Relaxed structures: Fm-3m KF(100) on Pnma Ba3GeO(010)

4 cells of KF(100) on 1 of Ba3GeO(010), with [01-1] along [001]; the film is strained by +1.7% and +0.6% in the plane and −0.2% along its normal. The learned potential PET-MAD placed the film on the substrate, for up to three pairs of terminations. DFT then relaxed up to 6 Å on each side of the interface, with the rest of the substrate held and the rest of the film rigid, and the same atoms of each slab alone.

The interface (30 Ba, 28 F, 10 Ge, 28 K and 10 O atoms), relaxed in r2SCAN+rVV10:
106
Lattice="7.5074 0 0 0 7.5859 0 0 0 57.6" pbc="T T F"
Ba 5.199 1.669 6.641
O 4.145 3.684 6.579
Ba 5.694 5.381 6.749
Ba 2.91 3.92 8.719
Ba 0.664 0.147 8.899
Ge 7.208 3.423 8.877
Ge 3.862 7.307 8.976
Ba 5.333 1.646 11.131
Ba 5.843 5.399 11.107
O 0.057 7.572 11.461
O 3.684 3.782 11.556
Ba 1.61 2.164 11.952
Ba 2.143 5.957 11.952
Ge 3.682 0.236 14.224
Ba 4.296 3.687 14.224
Ge 0.071 4.029 14.224
Ba 6.965 7.48 14.224
Ba 1.61 2.164 16.497
Ba 2.143 5.957 16.497
O 0 0 16.899
O 3.754 3.793 16.899
Ba 5.364 1.629 17.302
Ba 5.897 5.422 17.302
Ba 0.542 0.106 19.575
Ge 7.436 3.557 19.575
Ba 3.212 3.899 19.575
Ge 3.825 7.35 19.575
Ba 5.364 1.629 21.847
Ba 5.897 5.422 21.847
O 0 0 22.25
O 3.754 3.793 22.25
Ba 1.61 2.164 22.652
Ba 2.143 5.957 22.652
Ge 3.682 0.236 24.925
Ba 4.296 3.687 24.925
Ge 0.071 4.029 24.925
Ba 6.965 7.48 24.925
Ba 1.61 2.164 27.198
Ba 2.143 5.957 27.198
O 3.701 3.788 27.582
O 0.054 7.584 27.686
Ba 5.347 1.676 28.008
Ba 5.816 5.425 28.032
Ba 0.64 0.088 30.218
Ge 3.822 7.341 30.174
Ge 7.226 3.486 30.277
Ba 2.925 3.88 30.414
Ba 5.288 1.713 32.405
Ba 5.618 5.473 32.392
O 4.107 3.711 32.623
F 5.564 1.528 35.055
K 3.515 3.571 35.147
F 5.626 5.515 35.072
K 0.02 3.498 35.16
K 3.517 7.276 35.188
K 0.007 7.343 35.34
F 1.782 1.602 35.381
F 1.708 5.443 35.389
K 5.516 1.618 37.809
F 3.682 3.521 37.843
F 7.389 3.497 37.804
K 5.538 5.402 37.813
F 3.67 7.291 37.812
K 1.798 1.629 37.915
K 1.779 5.392 37.919
F 7.395 7.314 37.883
F 1.78 1.604 40.489
F 5.534 1.604 40.489
K 3.657 3.501 40.489
K 7.411 3.501 40.489
F 1.78 5.397 40.489
F 5.534 5.397 40.489
K 3.657 7.293 40.489
K 7.411 7.293 40.489
K 1.78 1.604 43.123
K 5.534 1.604 43.123
F 3.657 3.501 43.123
F 7.411 3.501 43.123
K 1.78 5.397 43.123
K 5.534 5.397 43.123
F 3.657 7.293 43.123
F 7.411 7.293 43.123
F 1.78 1.604 45.757
F 5.534 1.604 45.757
K 3.657 3.501 45.757
K 7.411 3.501 45.757
F 1.78 5.397 45.757
F 5.534 5.397 45.757
K 3.657 7.293 45.757
K 7.411 7.293 45.757
K 1.79 1.612 48.393
K 5.543 1.612 48.393
F 3.658 3.504 48.405
F 7.412 3.504 48.405
K 1.79 5.404 48.393
K 5.543 5.404 48.393
F 3.658 7.297 48.405
F 7.412 7.297 48.405
F 1.78 1.602 51.008
F 5.534 1.602 51.008
K 3.657 3.5 51.029
K 7.411 3.5 51.029
F 1.78 5.395 51.008
F 5.534 5.395 51.008
K 3.657 7.293 51.029
K 7.411 7.293 51.029

The strained slab of Fm-3m KF(100) alone (28 F and 28 K atoms), relaxed in r2SCAN+rVV10:
56
Lattice="7.5074 0 0 0 7.5859 0 0 0 30.24" pbc="T T F"
F 1.778 1.583 7.231
F 5.531 1.583 7.231
K 3.654 3.479 7.213
K 7.408 3.479 7.213
F 1.778 5.376 7.231
F 5.531 5.376 7.231
K 3.654 7.272 7.213
K 7.408 7.272 7.213
F 3.654 3.48 9.844
F 7.408 3.48 9.844
F 3.654 7.273 9.844
F 7.408 7.273 9.844
K 1.778 1.583 9.853
K 5.531 1.583 9.853
K 1.778 5.376 9.853
K 5.531 5.376 9.853
F 1.778 1.583 12.486
F 5.532 1.583 12.486
K 3.655 3.479 12.486
K 7.408 3.479 12.486
F 1.778 5.376 12.486
F 5.532 5.376 12.486
K 3.655 7.272 12.486
K 7.408 7.272 12.486
K 1.778 1.583 15.12
K 5.532 1.583 15.12
F 3.655 3.479 15.12
F 7.408 3.479 15.12
K 1.778 5.376 15.12
K 5.532 5.376 15.12
F 3.655 7.272 15.12
F 7.408 7.272 15.12
F 1.778 1.583 17.754
F 5.532 1.583 17.754
K 3.655 3.479 17.754
K 7.408 3.479 17.754
F 1.778 5.376 17.754
F 5.532 5.376 17.754
K 3.655 7.272 17.754
K 7.408 7.272 17.754
K 1.787 1.591 20.39
K 5.541 1.591 20.39
F 3.656 3.483 20.402
F 7.41 3.483 20.402
K 1.787 5.383 20.39
K 5.541 5.383 20.39
F 3.656 7.276 20.402
F 7.41 7.276 20.402
F 1.778 1.581 23.005
F 5.531 1.581 23.005
K 3.655 3.479 23.027
K 7.409 3.479 23.027
F 1.778 5.374 23.005
F 5.531 5.374 23.005
K 3.655 7.272 23.027
K 7.409 7.272 23.027
